Relaxed crystal structures

SiO (P4/nmm), relaxed in r2SCAN+rVV10:
{"group": "P4/nmm", "origin": 2, "cell": {"a": 3.305, "c": 3.902}, "sites": [["Si", "2c", 0.25, 0.25, 0.2531], ["O", "2a", 0.75, 0.25, 0]]}

CaF (P4/nmm), relaxed in r2SCAN+rVV10:
{"group": "P4/nmm", "origin": 2, "cell": {"a": 3.872, "c": 5.697}, "sites": [["Ca", "2c", 0.25, 0.25, 0.2256], ["F", "2a", 0.75, 0.25, 0]]}
